Relaxed structures from a DFT study of these cases:
- Ni in place of one Si atom in the top plane of the Si-terminated tetragonal WSi2(112) surface
- Ni in place of one Si atom 0.5 Å below the Si-terminated tetragonal WSi2(112) surface
- Ni in place of one Si atom 2.5 Å below the Si-terminated tetragonal WSi2(112) surface
- Ni in place of one Si atom 4.4 Å below the Si-terminated tetragonal WSi2(112) surface

They can include metastable forms, forms that only their symmetry keeps from distorting, and reference structures, such as a clean host or a free molecule. Many lattices were held, and may come from another functional. Learned potentials proposed many of the starting structures, and made any amorphous part.

A slab (1 Ni, 47 Si and 20 W atoms), relaxed in rev-vdW-DF2 with the first 20 atoms held:
68
Lattice="9.1245 0 0 -4.5622 9.0855 0 0 0 24" pbc="T T F"
Si 2.281 3.577 5.5
Si 6.843 3.577 5.5
Si -2.281 8.12 5.5
Si 2.281 8.12 5.5
Si 0 2.423 6.17
Si 4.562 2.423 6.17
Si 0 6.966 6.17
Si 4.562 6.966 6.17
W 2.281 1.302 6.821
W 6.843 1.302 6.821
W -2.281 5.844 6.821
W 2.281 5.844 6.821
Si 0 0.18 7.473
Si 4.562 0.18 7.473
Si 0 4.723 7.473
Si 4.562 4.723 7.473
Si 2.281 3.569 8.143
Si 6.843 3.569 8.143
Si -2.281 8.111 8.143
Si 2.281 8.111 8.143
W 0 2.438 8.815
W 4.562 2.44 8.814
W 0.001 6.979 8.817
W 4.559 6.979 8.813
Si 2.281 1.301 9.419
Si 6.842 1.301 9.416
Si -2.283 5.84 9.418
Si 2.28 5.839 9.416
Si 0.002 0.154 10.106
Si 4.561 0.157 10.113
Si -0.002 4.694 10.117
Si 4.566 4.697 10.121
W 2.276 3.567 10.766
W 6.845 3.567 10.772
W -2.277 8.111 10.756
W 2.276 8.108 10.763
Si -0.003 2.447 11.469
Si 4.572 2.446 11.463
Si -0.004 6.981 11.468
Si 4.563 6.977 11.451
Si 2.277 1.293 12.098
Si 6.85 1.29 12.085
Si -2.285 5.834 12.105
Si 2.28 5.832 12.095
W 0.015 0.149 12.712
W 4.557 0.169 12.731
W 4.558 4.699 12.735
W -0.004 4.704 12.754
Si 2.303 3.54 13.345
Si 2.268 8.083 13.347
Si 6.857 3.55 13.415
Si -2.271 8.09 13.356
Si 4.555 2.436 14.232
Si 0 6.986 14.25
Si 4.548 7.018 14.179
Si -0.053 2.453 14.27
W 6.865 1.184 14.604
W 2.274 5.797 14.649
W 2.281 1.261 14.661
W -2.285 5.853 14.659
Si -0.008 0.177 15.344
Si 4.569 0.176 15.337
Si -0.142 4.713 15.422
Si 4.524 4.943 15.44
Ni 6.138 3.416 15.622
Si 1.922 3.478 15.784
Si -2.313 8.037 15.874
Si 2.29 8.035 15.86

A slab (1 Ni, 47 Si and 20 W atoms), relaxed in rev-vdW-DF2 with the first 20 atoms held:
68
Lattice="9.1245 0 0 -4.5622 9.0855 0 0 0 24" pbc="T T F"
Si 2.281 3.577 5.5
Si 6.843 3.577 5.5
Si -2.281 8.12 5.5
Si 2.281 8.12 5.5
Si 0 2.423 6.17
Si 4.562 2.423 6.17
Si 0 6.966 6.17
Si 4.562 6.966 6.17
W 2.281 1.302 6.821
W 6.843 1.302 6.821
W -2.281 5.844 6.821
W 2.281 5.844 6.821
Si 0 0.18 7.473
Si 4.562 0.18 7.473
Si 0 4.723 7.473
Si 4.562 4.723 7.473
Si 2.281 3.569 8.143
Si 6.843 3.569 8.143
Si -2.281 8.111 8.143
Si 2.281 8.111 8.143
W -0.003 2.437 8.815
W 4.565 2.44 8.817
W 0.003 6.979 8.805
W 4.559 6.981 8.813
Si 2.278 1.3 9.422
Si 6.844 1.302 9.421
Si -2.286 5.837 9.417
Si 2.284 5.839 9.414
Si 0.002 0.156 10.116
Si 4.562 0.165 10.104
Si 0 4.69 10.117
Si 4.568 4.696 10.118
W 2.273 3.564 10.757
W 6.853 3.566 10.787
W -2.282 8.108 10.753
W 2.281 8.116 10.767
Si -0.006 6.975 11.393
Si -0.008 2.431 11.472
Si 4.571 2.458 11.486
Si 4.566 6.98 11.467
Si 2.281 1.291 12.102
Si 6.841 1.297 12.102
Si -2.286 5.821 12.1
Si 2.291 5.835 12.093
W 0.011 0.144 12.743
W 4.553 0.149 12.707
W 0.011 4.707 12.737
W 4.554 4.71 12.721
Si 2.32 3.541 13.336
Si -2.295 8.083 13.361
Si 2.29 8.093 13.371
Si 6.826 3.56 13.512
Si 0.015 6.96 13.921
Si -0.053 2.473 14.3
Si 4.588 2.503 14.332
Si 4.547 6.966 14.254
W 6.832 1.195 14.614
W 2.292 1.258 14.656
W 2.278 5.806 14.664
W -2.281 5.855 14.654
Si -0.002 0.212 15.344
Si 4.562 0.234 15.354
Si 4.62 4.732 15.395
Si -0.091 4.762 15.43
Si 2.013 3.477 15.78
Si -2.133 8.038 15.871
Si 2.096 8.013 15.892
Ni -0.031 7.069 16.114

A slab (1 Ni, 47 Si and 20 W atoms), relaxed in rev-vdW-DF2 with the first 20 atoms held:
68
Lattice="9.1245 0 0 -4.5622 9.0855 0 0 0 24" pbc="T T F"
Si 2.281 3.577 5.5
Si 6.843 3.577 5.5
Si -2.281 8.12 5.5
Si 2.281 8.12 5.5
Si 0 2.423 6.17
Si 4.562 2.423 6.17
Si 0 6.966 6.17
Si 4.562 6.966 6.17
W 2.281 1.302 6.821
W 6.843 1.302 6.821
W -2.281 5.844 6.821
W 2.281 5.844 6.821
Si 0 0.18 7.473
Si 4.562 0.18 7.473
Si 0 4.723 7.473
Si 4.562 4.723 7.473
Si 2.281 3.569 8.143
Si 6.843 3.569 8.143
Si -2.281 8.111 8.143
Si 2.281 8.111 8.143
W -0.001 2.437 8.815
W 4.562 2.436 8.814
W 0 6.979 8.817
W 4.562 6.981 8.814
Si 2.279 1.297 9.416
Si 6.843 1.297 9.416
Si -2.282 5.841 9.419
Si 2.28 5.841 9.419
Si 0.002 0.156 10.124
Si 4.564 0.151 10.112
Si 0.002 4.692 10.117
Si 4.563 4.699 10.115
W 2.287 3.565 10.756
W 6.838 3.564 10.758
W -2.285 8.106 10.76
W 2.286 8.106 10.76
Si -0.001 2.436 11.481
Si 4.563 2.439 11.464
Si -0.001 6.976 11.478
Si 4.561 6.996 11.47
Si 2.275 1.29 12.087
Si 6.854 1.29 12.087
Si -2.278 5.83 12.106
Si 2.279 5.829 12.104
W 0.002 0.163 12.748
W 4.563 0.16 12.711
W 0.001 4.686 12.729
W 4.563 4.711 12.727
Si 2.264 3.529 13.344
Si 6.868 3.528 13.346
Si -2.222 8.091 13.344
Si 2.226 8.09 13.343
Si 4.561 2.455 14.233
Si 4.564 7.022 14.2
Si 0.001 2.34 14.365
Si 0.003 7.013 14.383
W 2.348 1.253 14.626
W 6.784 1.251 14.624
W -2.28 5.79 14.654
W 2.287 5.792 14.652
Si -0.005 4.697 15.319
Si 4.556 4.741 15.334
Si 4.565 0.177 15.365
Ni 0.001 0.216 15.493
Si -2.716 8.047 15.749
Si 2.333 3.47 15.813
Si 6.705 3.465 15.813
Si 2.717 8.049 15.751

A slab (1 Ni, 47 Si and 20 W atoms), relaxed in rev-vdW-DF2 with the first 20 atoms held:
68
Lattice="9.1245 0 0 -4.5622 9.0855 0 0 0 24" pbc="T T F"
Si 2.281 3.577 5.5
Si 6.843 3.577 5.5
Si -2.281 8.12 5.5
Si 2.281 8.12 5.5
Si 0 2.423 6.17
Si 4.562 2.423 6.17
Si 0 6.966 6.17
Si 4.562 6.966 6.17
W 2.281 1.302 6.821
W 6.843 1.302 6.821
W -2.281 5.844 6.821
W 2.281 5.844 6.821
Si 0 0.18 7.473
Si 4.562 0.18 7.473
Si 0 4.723 7.473
Si 4.562 4.723 7.473
Si 2.281 3.569 8.143
Si 6.843 3.569 8.143
Si -2.281 8.111 8.143
Si 2.281 8.111 8.143
W 0.004 2.439 8.811
W 4.557 2.438 8.809
W -0.001 6.98 8.81
W 4.564 6.98 8.812
Si 2.281 1.297 9.421
Si 6.843 1.298 9.43
Si -2.282 5.836 9.423
Si 2.281 5.845 9.421
Si 0 0.159 10.117
Si 4.565 0.161 10.117
Si -0.002 4.698 10.115
Si 4.568 4.696 10.117
W 6.844 3.557 10.731
W 2.281 3.572 10.762
W -2.282 8.098 10.752
W 2.281 8.113 10.759
Si -0.026 2.456 11.479
Si 4.598 2.454 11.48
Si -0.004 6.979 11.453
Si 4.569 6.976 11.454
Si 2.28 1.288 12.082
Si -2.274 5.743 12.133
Si 2.276 5.844 12.091
Si 6.843 1.368 12.189
W 0.005 0.146 12.727
W 4.556 0.15 12.723
W 0.024 4.717 12.735
W 4.545 4.714 12.738
Si 2.301 3.536 13.333
Si -2.276 8.075 13.319
Si 2.277 8.081 13.336
Ni 6.84 3.479 13.426
Si -0.107 2.439 14.168
Si 4.596 2.434 14.19
Si 4.542 7 14.237
Si -0.011 7.011 14.254
W 2.28 1.251 14.642
W 6.839 1.15 14.732
W -2.28 5.83 14.655
W 2.279 5.791 14.652
Si -0.016 0.194 15.348
Si 4.505 0.185 15.345
Si -0.091 4.75 15.342
Si 4.485 4.738 15.354
Si 6.486 3.458 15.7
Si 1.879 3.438 15.775
Si -2.476 8.011 15.805
Si 2.11 7.972 15.843

A slab (1 Ni, 47 Si and 20 W atoms), relaxed in rev-vdW-DF2 with the first 20 atoms held:
68
Lattice="9.1245 0 0 -4.5622 9.0855 0 0 0 24" pbc="T T F"
Si 2.281 3.577 5.5
Si 6.843 3.577 5.5
Si -2.281 8.12 5.5
Si 2.281 8.12 5.5
Si 0 2.423 6.17
Si 4.562 2.423 6.17
Si 0 6.966 6.17
Si 4.562 6.966 6.17
W 2.281 1.302 6.821
W 6.843 1.302 6.821
W -2.281 5.844 6.821
W 2.281 5.844 6.821
Si 0 0.18 7.473
Si 4.562 0.18 7.473
Si 0 4.723 7.473
Si 4.562 4.723 7.473
Si 2.281 3.569 8.143
Si 6.843 3.569 8.143
Si -2.281 8.111 8.143
Si 2.281 8.111 8.143
W 0 2.441 8.82
W 4.562 2.443 8.811
W 0.002 6.976 8.81
W 4.559 6.977 8.814
Si 2.278 1.301 9.418
Si 6.844 1.301 9.418
Si -2.281 5.836 9.419
Si 2.278 5.837 9.419
Si 0.002 0.156 10.099
Si 4.563 0.152 10.101
Si -0.002 4.694 10.121
Si 4.571 4.705 10.144
W -2.277 8.104 10.748
W 2.293 3.569 10.775
W 6.834 3.567 10.791
W 2.274 8.11 10.759
Si 4.568 2.448 11.429
Si -0.003 6.957 11.443
Si 4.56 6.976 11.444
Si -0.008 2.453 11.485
Si 2.258 1.288 12.086
Si 6.866 1.295 12.09
Si -2.288 5.827 12.113
Si 2.3 5.838 12.111
W 0.007 0.14 12.694
W 4.559 0.136 12.699
W 0.006 4.715 12.728
W 4.55 4.715 12.792
Si 2.175 3.544 13.371
Si -2.279 8.085 13.354
Si 2.275 8.091 13.359
Si 6.961 3.553 13.485
Si 4.521 2.277 13.957
Si 4.555 7.033 14.096
Si 0.004 6.996 14.228
Si -0.014 2.53 14.509
W 2.264 1.245 14.631
W 6.862 1.207 14.599
W 2.28 5.839 14.681
W -2.275 5.89 14.666
Si -0.004 0.173 15.298
Si 4.595 0.193 15.34
Ni 5.601 3.514 15.323
Si -0.023 4.791 15.433
Si 3.083 3.452 15.654
Si 4.565 5.372 15.82
Si -2.215 8.075 15.858
Si 2.335 8.074 15.866

A slab (1 Ni, 47 Si and 20 W atoms), relaxed in rev-vdW-DF2 with the first 20 atoms held:
68
Lattice="9.1245 0 0 -4.5622 9.0855 0 0 0 24" pbc="T T F"
Si 2.281 3.577 5.5
Si 6.843 3.577 5.5
Si -2.281 8.12 5.5
Si 2.281 8.12 5.5
Si 0 2.423 6.17
Si 4.562 2.423 6.17
Si 0 6.966 6.17
Si 4.562 6.966 6.17
W 2.281 1.302 6.821
W 6.843 1.302 6.821
W -2.281 5.844 6.821
W 2.281 5.844 6.821
Si 0 0.18 7.473
Si 4.562 0.18 7.473
Si 0 4.723 7.473
Si 4.562 4.723 7.473
Si 2.281 3.569 8.143
Si 6.843 3.569 8.143
Si -2.281 8.111 8.143
Si 2.281 8.111 8.143
W 0.001 2.438 8.801
W 4.56 2.439 8.769
W 0 6.984 8.803
W 4.561 6.975 8.807
Si 2.301 1.307 9.428
Si 6.823 1.308 9.428
Si -2.29 5.836 9.414
Si 2.29 5.836 9.415
Si 0.002 0.157 10.115
Si 0 4.704 10.102
Si 4.564 0.247 10.191
Si 4.564 4.599 10.169
W 2.247 3.573 10.744
W 6.878 3.573 10.741
W -2.289 8.1 10.745
W 2.287 8.1 10.747
Si 0 6.971 11.435
Si 4.563 6.977 11.446
Si 0.003 2.417 11.461
Ni 4.568 2.384 11.505
Si 2.386 1.31 12.075
Si 6.737 1.31 12.074
Si -2.283 5.833 12.087
Si 2.278 5.829 12.087
W 0.001 0.146 12.737
W -0.003 4.687 12.722
W 4.558 0.071 12.782
W 4.56 4.738 12.752
Si 2.299 3.532 13.308
Si 6.849 3.535 13.299
Si -2.296 8.084 13.33
Si 2.305 8.084 13.323
Si 4.533 2.397 14.015
Si -0.023 2.434 14.215
Si -0.023 6.979 14.219
Si 4.546 6.994 14.237
W 6.858 1.234 14.646
W 2.273 1.24 14.652
W -2.285 5.784 14.651
W 2.282 5.782 14.651
Si -0.04 0.188 15.372
Si 4.521 0.228 15.393
Si -0.061 4.733 15.358
Si 4.497 4.761 15.371
Si 6.43 3.416 15.748
Si 2 3.449 15.786
Si -2.517 7.983 15.812
Si 2.013 7.986 15.793

A slab (1 Ni, 47 Si and 20 W atoms), relaxed in rev-vdW-DF2 with the first 20 atoms held:
68
Lattice="9.1245 0 0 -4.5622 9.0855 0 0 0 24" pbc="T T F"
Si 2.281 3.577 5.5
Si 6.843 3.577 5.5
Si -2.281 8.12 5.5
Si 2.281 8.12 5.5
Si 0 2.423 6.17
Si 4.562 2.423 6.17
Si 0 6.966 6.17
Si 4.562 6.966 6.17
W 2.281 1.302 6.821
W 6.843 1.302 6.821
W -2.281 5.844 6.821
W 2.281 5.844 6.821
Si 0 0.18 7.473
Si 4.562 0.18 7.473
Si 0 4.723 7.473
Si 4.562 4.723 7.473
Si 2.281 3.569 8.143
Si 6.843 3.569 8.143
Si -2.281 8.111 8.143
Si 2.281 8.111 8.143
W 0.001 2.439 8.801
W 4.562 2.439 8.77
W -0.002 6.983 8.803
W 4.561 6.975 8.807
Si 2.3 1.308 9.428
Si 6.824 1.307 9.427
Si -2.29 5.836 9.415
Si 2.291 5.836 9.415
Si 0.002 0.158 10.116
Si 0.001 4.704 10.102
Si 4.565 0.247 10.19
Si 4.565 4.599 10.168
W 2.248 3.573 10.743
W 6.879 3.573 10.742
W -2.288 8.099 10.747
W 2.288 8.1 10.745
Si 0 6.97 11.436
Si 4.562 6.978 11.447
Si -0.004 2.417 11.462
Ni 4.557 2.385 11.507
Si 2.385 1.309 12.077
Si 6.738 1.31 12.074
Si -2.279 5.828 12.085
Si 2.282 5.832 12.087
W -0.005 0.145 12.736
W 0.004 4.686 12.721
W 4.56 0.071 12.779
W 4.569 4.737 12.75
Si 2.274 3.534 13.301
Si 6.829 3.53 13.307
Si -2.294 8.082 13.327
Si 2.305 8.084 13.326
Si 4.59 2.397 14.026
Si 0.023 2.436 14.224
Si -0.013 6.978 14.229
Si 4.547 6.991 14.244
W 2.269 1.232 14.645
W -2.279 5.782 14.65
W 2.289 5.785 14.648
W 6.854 1.243 14.651
Si -0.029 0.181 15.368
Si 4.535 0.213 15.388
Si 0.052 4.718 15.354
Si 4.62 4.742 15.364
Si 2.645 3.428 15.758
Si 7.058 3.456 15.793
Si -2.467 7.99 15.809
Si 2.076 7.99 15.806
